Relaxed structures: Fm-3m Cu(111) on Fm-3m Ca(111)

7 cells of Cu(111) on 3 of Ca(111), with [2-31] along [1-21]; the film is strained by +1.9% and +1.9% in the plane and −1.2% along its normal. The learned potential PET-MAD placed the film on the substrate, for up to three pairs of terminations. DFT then relaxed up to 6 Å on each side of the interface, with the rest of the substrate held and the rest of the film rigid, and the same atoms of each slab alone.

The interface (Ca12Cu42), relaxed in r2SCAN+rVV10:
54
Lattice="0 6.8034 0 -5.892 -3.4017 0 0 0 35.84" pbc="T T F"
Ca -3.929 0.012 6.876
Ca -0.001 0.012 6.876
Ca -1.965 3.413 6.876
Ca -3.926 -2.265 10.018
Ca -5.89 1.136 10.018
Ca -1.962 1.136 10.018
Ca -5.877 -1.145 13.193
Ca -3.912 2.255 13.201
Ca -1.949 5.658 13.198
Ca -3.922 -0.04 16.448
Ca -0.006 -0.002 16.445
Ca -1.929 3.393 16.447
Cu -4.478 -1.719 18.848
Cu -1.939 5.614 18.786
Cu -1.125 1.279 18.855
Cu -0.21 3.672 18.853
Cu -3.588 0.786 19.017
Cu -5.29 2.645 19.001
Cu -2.83 3.189 19.01
Cu -5.864 -1.195 20.907
Cu -3.335 -0.74 20.926
Cu -0.842 -0.213 20.922
Cu -1.636 4.168 20.924
Cu -5.024 1.214 20.988
Cu -2.48 1.734 20.99
Cu -4.204 3.672 20.985
Cu -5.597 -2.647 22.967
Cu -4.737 -0.239 22.967
Cu -2.22 0.256 22.968
Cu -3.899 2.207 22.986
Cu -1.359 2.703 22.966
Cu -3.049 4.633 22.967
Cu -0.534 5.131 22.968
Cu -4.465 -1.679 24.998
Cu -3.623 0.751 24.998
Cu -1.098 1.237 24.998
Cu -5.306 2.695 24.998
Cu -2.781 3.181 24.998
Cu -0.256 3.667 24.998
Cu -1.94 5.611 24.998
Cu -5.859 -1.192 27.007
Cu -3.334 -0.706 27.007
Cu -0.809 -0.22 27.007
Cu -5.017 1.238 27.007
Cu -2.492 1.724 27.007
Cu -4.175 3.668 27.007
Cu -1.65 4.154 27.007
Cu -5.579 -2.65 29.006
Cu -4.737 -0.22 29.006
Cu -2.212 0.266 29.006
Cu -3.896 2.21 29.006
Cu -1.371 2.696 29.006
Cu -3.054 4.64 29.006
Cu -0.529 5.126 29.006

The strained slab of Fm-3m Cu(111) alone (Cu42), relaxed in r2SCAN+rVV10:
42
Lattice="0 6.8034 0 -5.892 -3.4017 0 0 0 23.04" pbc="T T F"
Cu -4.458 -1.685 6.508
Cu -3.616 0.747 6.508
Cu -1.093 1.232 6.509
Cu -5.3 2.689 6.508
Cu -2.775 3.176 6.507
Cu -0.25 3.662 6.508
Cu -1.933 5.604 6.508
Cu -5.86 -1.197 8.507
Cu -3.335 -0.709 8.506
Cu -0.811 -0.224 8.507
Cu -5.02 1.233 8.508
Cu -2.495 1.72 8.507
Cu -4.178 3.663 8.508
Cu -1.653 4.148 8.507
Cu -5.582 -2.651 10.516
Cu -4.739 -0.221 10.516
Cu -2.215 0.266 10.516
Cu -3.899 2.209 10.516
Cu -1.373 2.695 10.517
Cu -3.057 4.64 10.516
Cu -0.532 5.125 10.516
Cu -4.462 -1.678 12.525
Cu -3.62 0.752 12.525
Cu -1.095 1.238 12.525
Cu -5.303 2.696 12.525
Cu -2.778 3.182 12.525
Cu -0.253 3.668 12.525
Cu -1.936 5.612 12.525
Cu -5.856 -1.191 14.534
Cu -3.33 -0.705 14.534
Cu -0.805 -0.219 14.534
Cu -5.014 1.239 14.534
Cu -2.489 1.725 14.534
Cu -4.172 3.669 14.534
Cu -1.647 4.155 14.534
Cu -5.576 -2.649 16.533
Cu -4.734 -0.219 16.533
Cu -2.209 0.267 16.533
Cu -3.893 2.211 16.533
Cu -1.367 2.697 16.533
Cu -3.051 4.641 16.533
Cu -0.526 5.127 16.533
